Relaxed surfaces of SiMo4B4 (P-4m2)

Miller indices refer to the conventional cell with roughly a = 3.1 Å, c = 9.4 Å. A slab's termination, or an adsorbate's site, needn't be the most stable one. Unless it was free, the lattice is the bulk crystal's, which may come from another functional.

A (100) slab (12 B, 12 Mo and 3 Si atoms), relaxed in RPBE with the first 14 atoms held:
27
Lattice="3.1402 0 0 0 9.8074 0 0 0 22.4305" pbc="T T F"
Si 0 0.004 5.925
B 1.57 6.777 6.027
B 0 7.571 5.97
B 0 2.251 6.083
Mo 1.57 3.92 6.183
Mo 0 5.834 7.547
B 0 3.268 7.617
Mo 1.57 1.469 7.684
Mo 1.57 8.335 7.698
Si 0 0 9.18
B 0 2.285 9.18
Mo 1.57 4.016 9.18
B 1.57 6.534 9.18
B 0 7.523 9.18
Mo 1.57 1.508 10.73
B 0 3.257 10.728
Mo 0 5.782 10.747
Mo 1.57 8.249 10.791
B 0 2.244 12.304
Mo 1.57 3.993 12.298
B 1.57 6.482 12.401
B 0 7.478 12.389
Si 0 9.786 12.363
Mo 1.57 1.559 13.764
B 0 3.245 13.809
Mo 0 5.71 13.786
Mo 1.57 8.311 13.761

A (100) slab (12 B, 12 Mo and 3 Si atoms), relaxed in RPBE with the first 13 atoms held:
27
Lattice="3.1402 0 0 0 9.8074 0 0 0 22.4305" pbc="T T F"
B 0 3.274 6.106
Mo 0 5.756 6.148
Mo 1.57 1.584 6.159
Mo 1.57 8.349 6.191
B 1.57 6.519 7.542
Si 0 0.012 7.581
B 0 2.278 7.61
Mo 1.57 4.024 7.614
B 0 7.514 7.562
Mo 1.57 1.538 9.18
B 0 3.274 9.18
Mo 0 5.791 9.18
Mo 1.57 8.27 9.18
Si 0 0 10.666
B 0 2.295 10.741
Mo 1.57 4.033 10.775
B 1.57 6.508 10.772
B 0 7.516 10.765
Mo 1.57 1.46 12.226
Mo 1.57 8.352 12.215
B 0 3.255 12.318
Mo 0 5.839 12.409
B 0 2.222 13.84
Mo 1.57 3.898 13.753
B 1.57 6.817 13.905
Si 0 0.014 13.991
B 0 7.602 13.965

A (100) slab with O added as an adsorbate (24 B, 24 Mo, 1 O and 6 Si atoms), relaxed in RPBE with the first 28 atoms held:
55
Lattice="6.2804 0 0 0 9.8074 0 0 0 22.4305" pbc="T T F"
Si 0 0.004 5.925
Si 3.14 0.004 5.925
B 1.57 6.777 6.027
B 4.71 6.777 6.027
B 0 7.571 5.97
B 3.14 7.571 5.97
B 0 2.251 6.083
B 3.14 2.251 6.083
Mo 1.57 3.92 6.183
Mo 4.71 3.92 6.183
Mo 0 5.834 7.547
Mo 3.14 5.834 7.547
B 0 3.268 7.617
B 3.14 3.268 7.617
Mo 1.57 1.469 7.684
Mo 4.71 1.469 7.684
Mo 1.57 8.335 7.698
Mo 4.71 8.335 7.698
Si 0 0 9.18
Si 3.14 0 9.18
B 0 2.285 9.18
B 3.14 2.285 9.18
Mo 1.57 4.016 9.18
Mo 4.71 4.016 9.18
B 1.57 6.534 9.18
B 4.71 6.534 9.18
B 0 7.523 9.18
B 3.14 7.523 9.18
Mo 1.57 1.51 10.732
Mo 4.71 1.516 10.731
B 3.146 3.271 10.739
B 6.275 3.27 10.739
Mo 3.15 5.783 10.745
Mo 6.271 5.783 10.745
Mo 1.57 8.247 10.789
Mo 4.71 8.258 10.78
B 3.15 2.248 12.296
B 6.272 2.246 12.296
Mo 1.57 3.979 12.32
B 1.569 6.473 12.314
Si 0.045 9.778 12.338
Si 3.094 9.777 12.338
Mo 4.712 4.01 12.354
B 4.709 6.51 12.405
B 3.151 7.503 12.383
B 6.268 7.503 12.383
Mo 1.572 1.514 13.743
Mo 4.71 1.519 13.748
Mo 4.71 8.417 13.736
B 0.014 3.201 13.823
B 3.128 3.203 13.822
Mo 0.04 5.781 13.829
Mo 3.095 5.782 13.831
Mo 1.569 8.183 13.834
O 1.573 6.382 15.077

A (100) slab with O added as an adsorbate (24 B, 24 Mo, 1 O and 6 Si atoms), relaxed in RPBE with the first 26 atoms held:
55
Lattice="6.2804 0 0 0 9.8074 0 0 0 22.4305" pbc="T T F"
B 0 3.274 6.106
B 3.14 3.274 6.106
Mo 0 5.756 6.148
Mo 3.14 5.756 6.148
Mo 1.57 1.584 6.159
Mo 4.71 1.584 6.159
Mo 1.57 8.349 6.191
Mo 4.71 8.349 6.191
B 1.57 6.519 7.542
B 4.71 6.519 7.542
Si 0 0.012 7.581
Si 3.14 0.012 7.581
B 0 2.278 7.61
B 3.14 2.278 7.61
Mo 1.57 4.024 7.614
Mo 4.71 4.024 7.614
B 0 7.514 7.562
B 3.14 7.514 7.562
Mo 1.57 1.538 9.18
Mo 4.71 1.538 9.18
B 0 3.274 9.18
B 3.14 3.274 9.18
Mo 0 5.791 9.18
Mo 3.14 5.791 9.18
Mo 1.57 8.27 9.18
Mo 4.71 8.27 9.18
B 0 2.286 10.693
B 3.14 2.295 10.693
Mo 1.564 4.014 10.724
Mo 4.716 4.014 10.724
B 1.585 6.52 10.774
B 4.695 6.52 10.774
B 3.14 7.51 10.831
Si 0 9.732 10.793
Si 3.14 9.725 10.762
B 0 7.558 10.855
Mo 1.579 1.457 12.133
Mo 4.701 1.457 12.133
B 0 3.197 12.283
B 3.14 3.21 12.28
Mo 3.14 5.649 12.328
Mo 0 5.814 12.301
Mo 1.63 8.212 12.445
Mo 4.65 8.212 12.445
B 0 2.008 13.763
B 3.14 2.2 13.783
Mo 1.455 3.808 13.814
Mo 4.825 3.808 13.814
Si 0 0.008 13.859
Si 3.14 0.11 13.914
B 1.538 6.396 13.95
B 4.742 6.396 13.95
B 3.14 7.075 13.98
B 0 5.746 14.655
O 0 4.47 15.282

A (100) slab with O added as an adsorbate (24 B, 24 Mo, 1 O and 6 Si atoms), relaxed in RPBE with the first 28 atoms held:
55
Lattice="6.2804 0 0 0 9.8074 0 0 0 22.4305" pbc="T T F"
Si 0 0.004 5.925
Si 3.14 0.004 5.925
B 1.57 6.777 6.027
B 4.71 6.777 6.027
B 0 7.571 5.97
B 3.14 7.571 5.97
B 0 2.251 6.083
B 3.14 2.251 6.083
Mo 1.57 3.92 6.183
Mo 4.71 3.92 6.183
Mo 0 5.834 7.547
Mo 3.14 5.834 7.547
B 0 3.268 7.617
B 3.14 3.268 7.617
Mo 1.57 1.469 7.684
Mo 4.71 1.469 7.684
Mo 1.57 8.335 7.698
Mo 4.71 8.335 7.698
Si 0 0 9.18
Si 3.14 0 9.18
B 0 2.285 9.18
B 3.14 2.285 9.18
Mo 1.57 4.016 9.18
Mo 4.71 4.016 9.18
B 1.57 6.534 9.18
B 4.71 6.534 9.18
B 0 7.523 9.18
B 3.14 7.523 9.18
Mo 1.569 1.515 10.728
Mo 4.712 1.515 10.728
B 0 3.275 10.733
B 3.14 3.265 10.737
Mo 3.14 5.781 10.737
Mo 0 5.794 10.77
Mo 1.574 8.252 10.772
Mo 4.706 8.252 10.772
B 3.14 2.244 12.305
B 0 2.25 12.268
Mo 1.581 4 12.329
Mo 4.699 4 12.329
Si 0 9.75 12.346
Si 3.14 9.778 12.322
B 1.551 6.469 12.399
B 4.729 6.469 12.399
B 3.14 7.446 12.368
B 0 7.454 12.397
Mo 1.554 1.536 13.739
Mo 4.727 1.536 13.739
Mo 1.598 8.292 13.743
Mo 4.682 8.292 13.743
B 0 3.191 13.784
B 3.14 3.216 13.837
Mo 3.14 5.683 13.778
Mo 0 5.722 14.136
O 0 5.573 15.839
